Relaxed point defects in Sr2La2Sc2SiGeO12 (R3)

Each is one defect in a periodic cell, named by the atoms that it adds and removes. Nearby atoms may have rearranged, and its site needn't be the most stable one. Unless it was free, the lattice is the bulk crystal's, which may come from another functional.

One interstitial H atom (Ge3HLa6O36Sc6Si3Sr6, net moment 1 μB), relaxed in r2SCAN with the lattice free:
61
Lattice="0.0017 -3.1822 8.959 -8.2515 -4.7793 -0.0037 8.2826 1.5256 -17.9398" pbc="T T T"
La 5.555 -0.098 -16.876
O 1.593 -2.692 -16.744
Ge 2.797 -1.663 -15.721
O 4.039 -0.693 -14.69
Sr 0.014 -3.257 -14.575
Sc 5.517 -0.067 -13.406
La 2.75 -1.783 -12.449
O 1.383 -3.899 -12.26
O 5.312 -1.839 -12.295
O -1.147 -4.217 -12.201
Si 0.03 -3.247 -11.22
H 3.173 -0.544 -10.62
O 1.257 -2.32 -10.268
O 0.195 -4.642 -10.091
O 4.273 -2.732 -10.103
Sr 5.59 -0.059 -10.1
Sc 2.797 -1.69 -9.027
O 2.494 -3.364 -7.894
O -2.986 -3.348 -7.913
La 0.009 -3.249 -7.884
O -1.282 -5.445 -7.811
O 4.351 -1.102 -7.78
O 1.454 -0.655 -7.808
Ge -2.714 -4.831 -6.742
O -4.126 -4.166 -5.687
O 1.398 -4.213 -5.659
O -1.457 -3.832 -5.735
Sr 2.801 -1.646 -5.617
O 0.248 -1.479 -5.527
O 5.724 -1.498 -5.532
Sc 0.051 -3.221 -4.445
O -5.716 -4.984 -3.431
O -0.183 -5.007 -3.367
La -2.708 -4.822 -3.366
O -1.368 -2.216 -3.297
O 1.631 -2.617 -3.18
O 4.145 -2.225 -3.235
Si 2.774 -1.522 -2.286
O -4.253 -5.349 -1.366
O 1.418 -0.876 -1.3
O -1.312 -5.781 -1.246
O -2.468 -3.058 -1.165
Sr 0.062 -3.203 -1.137
O 2.952 -2.797 -0.955
Sc -2.727 -4.801 -0.078
Sc 0.025 -0.005 -0.059
O -4.056 -3.772 1.127
O -0.235 -1.739 1.055
La -5.484 -6.383 1.183
O -1.177 -4.257 1.21
Ge 0.031 -3.216 2.228
O 1.276 -2.205 3.219
O -1.375 -2.547 3.315
Sr -2.697 -4.794 3.366
O -5.26 -4.697 3.351
Sc -5.476 -6.412 4.499
La -0.011 -3.204 5.585
O -3.916 -5.757 5.731
Si -2.717 -4.808 6.724
O -1.492 -3.858 7.667
Sr -5.501 -6.363 7.83
